Relaxed structures from a DFT study of the solute In on the (111) surface of Pd (Fm-3m); unreconstructed, with the B step (close-packed, with a triangular microfacet), on the vicinal (332) surface with terraces 12.7 Å wide, one In per 8.2 Å of step

They can include metastable forms, forms that only their symmetry keeps from distorting, and reference structures, such as a clean host or a free molecule. Many lattices were held, and may come from another functional.

A slab (1 In and 80 Pd atoms), relaxed in PBEsol with the first 39 atoms held:
81
Lattice="8.2184 0 0 0 12.8493 0 0 0 24.7" pbc="T T F"
Pd 1.37 8.177 5.481
Pd 4.109 8.177 5.481
Pd 6.849 8.177 5.481
Pd 0 10.513 5.894
Pd 2.739 10.513 5.894
Pd 5.479 10.513 5.894
Pd 1.37 0 6.307
Pd 4.109 0 6.307
Pd 6.849 0 6.307
Pd 0 2.336 6.72
Pd 2.739 2.336 6.72
Pd 5.479 2.336 6.72
Pd 1.37 4.672 7.133
Pd 4.109 4.672 7.133
Pd 6.849 4.672 7.133
Pd 0 7.009 7.546
Pd 2.739 7.009 7.546
Pd 5.479 7.009 7.546
Pd 1.37 9.345 7.959
Pd 4.109 9.345 7.959
Pd 6.849 9.345 7.959
Pd 0 11.681 8.372
Pd 2.739 11.681 8.372
Pd 5.479 11.681 8.372
Pd 1.37 1.168 8.785
Pd 4.109 1.168 8.785
Pd 6.849 1.168 8.785
Pd 0 3.504 9.198
Pd 2.739 3.504 9.198
Pd 5.479 3.504 9.198
Pd 1.37 5.841 9.611
Pd 4.109 5.841 9.611
Pd 6.849 5.841 9.611
Pd 0 8.177 10.024
Pd 2.739 8.177 10.024
Pd 5.479 8.177 10.024
Pd 1.37 10.513 10.437
Pd 4.109 10.513 10.437
Pd 6.849 10.513 10.437
Pd 0 0.001 10.845
Pd 2.741 0.01 10.828
Pd 5.477 0.01 10.828
Pd 4.109 2.362 11.247
Pd 1.369 2.359 11.25
Pd 6.849 2.359 11.25
Pd 0 4.71 11.67
Pd 2.738 4.706 11.667
Pd 5.48 4.706 11.667
Pd 1.369 7.025 12.106
Pd 4.109 7.019 12.102
Pd 6.849 7.025 12.106
Pd 2.738 9.347 12.501
Pd 5.48 9.347 12.501
Pd 0 9.352 12.529
Pd 1.367 11.679 12.913
Pd 4.109 11.678 12.885
Pd 6.852 11.679 12.913
Pd 0 1.171 13.289
Pd 2.739 1.167 13.283
Pd 5.48 1.167 13.283
Pd 1.37 3.528 13.685
Pd 4.109 3.52 13.684
Pd 6.848 3.528 13.685
Pd 0 5.919 14.206
Pd 2.744 5.909 14.199
Pd 5.474 5.909 14.199
Pd 1.379 8.201 14.611
Pd 4.109 8.219 14.583
Pd 6.839 8.201 14.611
Pd 2.746 10.525 14.981
Pd 5.473 10.525 14.981
In 0 10.497 15.148
Pd 1.377 0.005 15.383
Pd 6.842 0.005 15.383
Pd 4.109 12.84 15.357
Pd 0 2.28 15.752
Pd 2.745 2.286 15.759
Pd 5.473 2.286 15.759
Pd 1.37 4.573 16.092
Pd 4.109 4.577 16.095
Pd 6.848 4.573 16.092

A slab (1 In and 80 Pd atoms), relaxed in PBEsol with the first 39 atoms held:
81
Lattice="8.2184 0 0 0 12.8493 0 0 0 24.7" pbc="T T F"
Pd 1.37 8.177 5.481
Pd 4.109 8.177 5.481
Pd 6.849 8.177 5.481
Pd 0 10.513 5.894
Pd 2.739 10.513 5.894
Pd 5.479 10.513 5.894
Pd 1.37 0 6.307
Pd 4.109 0 6.307
Pd 6.849 0 6.307
Pd 0 2.336 6.72
Pd 2.739 2.336 6.72
Pd 5.479 2.336 6.72
Pd 1.37 4.672 7.133
Pd 4.109 4.672 7.133
Pd 6.849 4.672 7.133
Pd 0 7.009 7.546
Pd 2.739 7.009 7.546
Pd 5.479 7.009 7.546
Pd 1.37 9.345 7.959
Pd 4.109 9.345 7.959
Pd 6.849 9.345 7.959
Pd 0 11.681 8.372
Pd 2.739 11.681 8.372
Pd 5.479 11.681 8.372
Pd 1.37 1.168 8.785
Pd 4.109 1.168 8.785
Pd 6.849 1.168 8.785
Pd 0 3.504 9.198
Pd 2.739 3.504 9.198
Pd 5.479 3.504 9.198
Pd 1.37 5.841 9.611
Pd 4.109 5.841 9.611
Pd 6.849 5.841 9.611
Pd 0 8.177 10.024
Pd 2.739 8.177 10.024
Pd 5.479 8.177 10.024
Pd 1.37 10.513 10.437
Pd 4.109 10.513 10.437
Pd 6.849 10.513 10.437
Pd 0 0.011 10.836
Pd 2.739 0.008 10.83
Pd 5.48 0.008 10.83
Pd 4.109 2.363 11.249
Pd 1.37 2.367 11.253
Pd 6.849 2.367 11.253
Pd 0 4.712 11.69
Pd 2.739 4.71 11.676
Pd 5.48 4.71 11.676
Pd 1.37 7.026 12.119
Pd 4.109 7.017 12.111
Pd 6.848 7.026 12.119
Pd 0 9.357 12.499
Pd 2.741 9.352 12.493
Pd 5.477 9.352 12.493
Pd 1.371 11.687 12.887
Pd 4.109 11.677 12.879
Pd 6.847 11.687 12.887
Pd 0 1.174 13.286
Pd 2.743 1.16 13.276
Pd 5.475 1.16 13.276
Pd 1.379 3.518 13.711
Pd 4.109 3.527 13.687
Pd 6.84 3.518 13.711
Pd 2.744 5.916 14.237
Pd 5.474 5.916 14.237
In 0 5.919 14.323
Pd 4.109 8.231 14.589
Pd 1.38 8.26 14.599
Pd 6.838 8.26 14.599
Pd 0 10.546 14.966
Pd 2.748 10.549 14.973
Pd 5.47 10.549 14.973
Pd 1.37 12.836 15.364
Pd 4.109 12.829 15.364
Pd 6.848 12.836 15.364
Pd 2.75 2.245 15.751
Pd 5.469 2.245 15.751
Pd 0 2.251 15.773
Pd 4.109 4.54 16.109
Pd 1.383 4.518 16.176
Pd 6.835 4.518 16.176

A slab (1 In and 80 Pd atoms), relaxed in PBEsol with the first 39 atoms held:
81
Lattice="8.2184 0 0 0 12.8493 0 0 0 24.7" pbc="T T F"
Pd 1.37 8.177 5.481
Pd 4.109 8.177 5.481
Pd 6.849 8.177 5.481
Pd 0 10.513 5.894
Pd 2.739 10.513 5.894
Pd 5.479 10.513 5.894
Pd 1.37 0 6.307
Pd 4.109 0 6.307
Pd 6.849 0 6.307
Pd 0 2.336 6.72
Pd 2.739 2.336 6.72
Pd 5.479 2.336 6.72
Pd 1.37 4.672 7.133
Pd 4.109 4.672 7.133
Pd 6.849 4.672 7.133
Pd 0 7.009 7.546
Pd 2.739 7.009 7.546
Pd 5.479 7.009 7.546
Pd 1.37 9.345 7.959
Pd 4.109 9.345 7.959
Pd 6.849 9.345 7.959
Pd 0 11.681 8.372
Pd 2.739 11.681 8.372
Pd 5.479 11.681 8.372
Pd 1.37 1.168 8.785
Pd 4.109 1.168 8.785
Pd 6.849 1.168 8.785
Pd 0 3.504 9.198
Pd 2.739 3.504 9.198
Pd 5.479 3.504 9.198
Pd 1.37 5.841 9.611
Pd 4.109 5.841 9.611
Pd 6.849 5.841 9.611
Pd 0 8.177 10.024
Pd 2.739 8.177 10.024
Pd 5.479 8.177 10.024
Pd 1.37 10.513 10.437
Pd 4.109 10.513 10.437
Pd 6.849 10.513 10.437
Pd -0.001 0.007 10.833
Pd 2.74 0.007 10.833
Pd 5.479 0.01 10.834
Pd 1.37 2.35 11.236
Pd 4.108 2.362 11.25
Pd 6.849 2.362 11.25
Pd 0.003 4.7 11.678
Pd 2.736 4.7 11.678
Pd 5.479 4.704 11.672
Pd 1.37 7.014 12.113
Pd 4.11 7.017 12.1
Pd 6.848 7.017 12.1
Pd 0.001 9.346 12.497
Pd 2.739 9.346 12.497
Pd 5.479 9.344 12.493
Pd 1.37 11.691 12.888
Pd 4.108 11.683 12.884
Pd 6.85 11.683 12.884
Pd 2.741 1.179 13.284
Pd 5.479 1.173 13.282
Pd 8.217 1.179 13.284
Pd 1.37 3.534 13.716
Pd 4.112 3.533 13.702
Pd 6.846 3.533 13.702
Pd 0 5.912 14.225
Pd 2.74 5.912 14.225
Pd 5.479 5.909 14.214
Pd 1.37 8.228 14.595
Pd 4.111 8.215 14.591
Pd 6.847 8.215 14.591
Pd 0 10.523 14.964
Pd 2.739 10.523 14.964
Pd 5.479 10.514 14.964
Pd 1.37 12.835 15.359
Pd 4.117 12.819 15.352
Pd 6.841 12.819 15.352
Pd 2.743 2.271 15.763
Pd 5.479 2.278 15.75
Pd 8.215 2.271 15.763
Pd 4.102 4.584 16.14
Pd 6.856 4.584 16.14
In 1.37 4.629 16.229

A slab (1 In and 81 Pd atoms), relaxed in PBEsol with the first 39 atoms held:
82
Lattice="8.2184 0 0 0 12.8493 0 0 0 24.7" pbc="T T F"
Pd 1.37 8.177 5.481
Pd 4.109 8.177 5.481
Pd 6.849 8.177 5.481
Pd 0 10.513 5.894
Pd 2.739 10.513 5.894
Pd 5.479 10.513 5.894
Pd 1.37 0 6.307
Pd 4.109 0 6.307
Pd 6.849 0 6.307
Pd 0 2.336 6.72
Pd 2.739 2.336 6.72
Pd 5.479 2.336 6.72
Pd 1.37 4.672 7.133
Pd 4.109 4.672 7.133
Pd 6.849 4.672 7.133
Pd 0 7.009 7.546
Pd 2.739 7.009 7.546
Pd 5.479 7.009 7.546
Pd 1.37 9.345 7.959
Pd 4.109 9.345 7.959
Pd 6.849 9.345 7.959
Pd 0 11.681 8.372
Pd 2.739 11.681 8.372
Pd 5.479 11.681 8.372
Pd 1.37 1.168 8.785
Pd 4.109 1.168 8.785
Pd 6.849 1.168 8.785
Pd 0 3.504 9.198
Pd 2.739 3.504 9.198
Pd 5.479 3.504 9.198
Pd 1.37 5.841 9.611
Pd 4.109 5.841 9.611
Pd 6.849 5.841 9.611
Pd 0 8.177 10.024
Pd 2.739 8.177 10.024
Pd 5.479 8.177 10.024
Pd 1.37 10.513 10.437
Pd 4.109 10.513 10.437
Pd 6.849 10.513 10.437
Pd 0 0.007 10.834
Pd 2.739 0.006 10.836
Pd 5.479 0.007 10.834
Pd 1.367 2.354 11.247
Pd 4.112 2.354 11.247
Pd 6.849 2.364 11.253
Pd 2.739 4.69 11.65
Pd 0.003 4.709 11.676
Pd 5.476 4.709 11.676
Pd 1.364 7.029 12.103
Pd 4.115 7.029 12.103
Pd 6.849 7.022 12.109
Pd 0.003 9.348 12.505
Pd 2.739 9.346 12.515
Pd 5.476 9.348 12.505
Pd 1.373 11.686 12.892
Pd 4.106 11.686 12.892
Pd 6.849 11.683 12.884
Pd 2.739 1.18 13.288
Pd 5.48 1.172 13.286
Pd 8.217 1.172 13.286
Pd 1.36 3.524 13.699
Pd 4.119 3.524 13.699
Pd 6.849 3.531 13.692
Pd 2.739 5.867 14.117
Pd 5.486 5.925 14.22
Pd 8.211 5.925 14.22
Pd 6.849 8.235 14.597
Pd 1.362 8.234 14.651
Pd 4.117 8.234 14.651
Pd 2.739 10.546 14.986
Pd 5.48 10.542 14.975
Pd 8.217 10.542 14.975
Pd 1.369 12.847 15.366
Pd 4.109 12.847 15.366
Pd 6.849 12.838 15.359
Pd 0 2.28 15.76
Pd 2.739 2.292 15.763
Pd 5.479 2.28 15.76
Pd 6.849 4.565 16.105
Pd 1.366 4.601 16.151
Pd 4.113 4.601 16.151
In 2.739 6.922 16.565

A slab (1 In and 81 Pd atoms), relaxed in PBEsol with the first 39 atoms held:
82
Lattice="8.2184 0 0 0 12.8493 0 0 0 24.7" pbc="T T F"
Pd 1.37 8.177 5.481
Pd 4.109 8.177 5.481
Pd 6.849 8.177 5.481
Pd 0 10.513 5.894
Pd 2.739 10.513 5.894
Pd 5.479 10.513 5.894
Pd 1.37 0 6.307
Pd 4.109 0 6.307
Pd 6.849 0 6.307
Pd 0 2.336 6.72
Pd 2.739 2.336 6.72
Pd 5.479 2.336 6.72
Pd 1.37 4.672 7.133
Pd 4.109 4.672 7.133
Pd 6.849 4.672 7.133
Pd 0 7.009 7.546
Pd 2.739 7.009 7.546
Pd 5.479 7.009 7.546
Pd 1.37 9.345 7.959
Pd 4.109 9.345 7.959
Pd 6.849 9.345 7.959
Pd 0 11.681 8.372
Pd 2.739 11.681 8.372
Pd 5.479 11.681 8.372
Pd 1.37 1.168 8.785
Pd 4.109 1.168 8.785
Pd 6.849 1.168 8.785
Pd 0 3.504 9.198
Pd 2.739 3.504 9.198
Pd 5.479 3.504 9.198
Pd 1.37 5.841 9.611
Pd 4.109 5.841 9.611
Pd 6.849 5.841 9.611
Pd 0 8.177 10.024
Pd 2.739 8.177 10.024
Pd 5.479 8.177 10.024
Pd 1.37 10.513 10.437
Pd 4.109 10.513 10.437
Pd 6.849 10.513 10.437
Pd 2.74 0.01 10.838
Pd 5.479 0.01 10.83
Pd 8.217 0.01 10.838
Pd 4.11 2.363 11.249
Pd 6.848 2.363 11.249
Pd 1.37 2.362 11.255
Pd 0.002 4.709 11.669
Pd 2.738 4.709 11.669
Pd 5.479 4.708 11.667
Pd 1.37 7.026 12.111
Pd 4.109 7.023 12.104
Pd 6.849 7.023 12.104
Pd 0.003 9.349 12.505
Pd 2.736 9.349 12.505
Pd 5.479 9.35 12.505
Pd 1.37 11.683 12.897
Pd 4.11 11.686 12.892
Pd 6.848 11.686 12.892
Pd 2.741 1.166 13.292
Pd 5.479 1.167 13.286
Pd 8.217 1.166 13.292
Pd 1.37 3.528 13.69
Pd 4.107 3.526 13.684
Pd 6.85 3.526 13.684
Pd 0 5.922 14.209
Pd 2.739 5.922 14.209
Pd 5.479 5.913 14.202
Pd 1.37 8.216 14.617
Pd 4.115 8.209 14.6
Pd 6.843 8.209 14.6
Pd 2.773 10.507 14.983
Pd 5.479 10.523 14.979
Pd 8.185 10.507 14.983
Pd 1.37 0.009 15.395
Pd 4.114 12.833 15.38
Pd 6.844 12.833 15.38
Pd 2.745 2.276 15.763
Pd 5.479 2.271 15.755
Pd 8.213 2.276 15.763
Pd 1.37 4.567 16.093
Pd 4.111 4.569 16.09
Pd 6.847 4.569 16.09
In 1.37 10.901 17.2

A slab (1 In and 81 Pd atoms), relaxed in PBEsol with the first 39 atoms held:
82
Lattice="8.2184 0 0 0 12.8493 0 0 0 24.7" pbc="T T F"
Pd 1.37 8.177 5.481
Pd 4.109 8.177 5.481
Pd 6.849 8.177 5.481
Pd 0 10.513 5.894
Pd 2.739 10.513 5.894
Pd 5.479 10.513 5.894
Pd 1.37 0 6.307
Pd 4.109 0 6.307
Pd 6.849 0 6.307
Pd 0 2.336 6.72
Pd 2.739 2.336 6.72
Pd 5.479 2.336 6.72
Pd 1.37 4.672 7.133
Pd 4.109 4.672 7.133
Pd 6.849 4.672 7.133
Pd 0 7.009 7.546
Pd 2.739 7.009 7.546
Pd 5.479 7.009 7.546
Pd 1.37 9.345 7.959
Pd 4.109 9.345 7.959
Pd 6.849 9.345 7.959
Pd 0 11.681 8.372
Pd 2.739 11.681 8.372
Pd 5.479 11.681 8.372
Pd 1.37 1.168 8.785
Pd 4.109 1.168 8.785
Pd 6.849 1.168 8.785
Pd 0 3.504 9.198
Pd 2.739 3.504 9.198
Pd 5.479 3.504 9.198
Pd 1.37 5.841 9.611
Pd 4.109 5.841 9.611
Pd 6.849 5.841 9.611
Pd 0 8.177 10.024
Pd 2.739 8.177 10.024
Pd 5.479 8.177 10.024
Pd 1.37 10.513 10.437
Pd 4.109 10.513 10.437
Pd 6.849 10.513 10.437
Pd 0 0.007 10.848
Pd 2.74 0.008 10.835
Pd 5.478 0.008 10.835
Pd 4.109 2.367 11.242
Pd 1.369 2.363 11.252
Pd 6.849 2.363 11.252
Pd 0 4.709 11.67
Pd 2.738 4.71 11.669
Pd 5.481 4.71 11.669
Pd 1.37 7.023 12.106
Pd 4.109 7.023 12.104
Pd 6.849 7.023 12.106
Pd 0 9.351 12.499
Pd 2.738 9.351 12.502
Pd 5.48 9.351 12.502
Pd 1.37 11.682 12.902
Pd 4.109 11.682 12.894
Pd 6.848 11.682 12.902
Pd 0 1.166 13.301
Pd 2.74 1.17 13.281
Pd 5.478 1.17 13.281
Pd 1.366 3.525 13.69
Pd 4.109 3.527 13.682
Pd 6.852 3.525 13.69
Pd 0 5.923 14.21
Pd 2.74 5.92 14.207
Pd 5.479 5.92 14.207
Pd 1.374 8.218 14.598
Pd 4.109 8.219 14.594
Pd 6.845 8.218 14.598
Pd 0 10.496 14.996
Pd 2.746 10.519 14.983
Pd 5.473 10.519 14.983
Pd 1.393 12.836 15.4
Pd 4.109 12.832 15.368
Pd 6.825 12.836 15.4
Pd 0 2.27 15.778
Pd 2.743 2.272 15.757
Pd 5.475 2.272 15.757
Pd 1.371 4.564 16.091
Pd 4.109 4.567 16.089
Pd 6.847 4.564 16.091
In 0 11.7 17.368
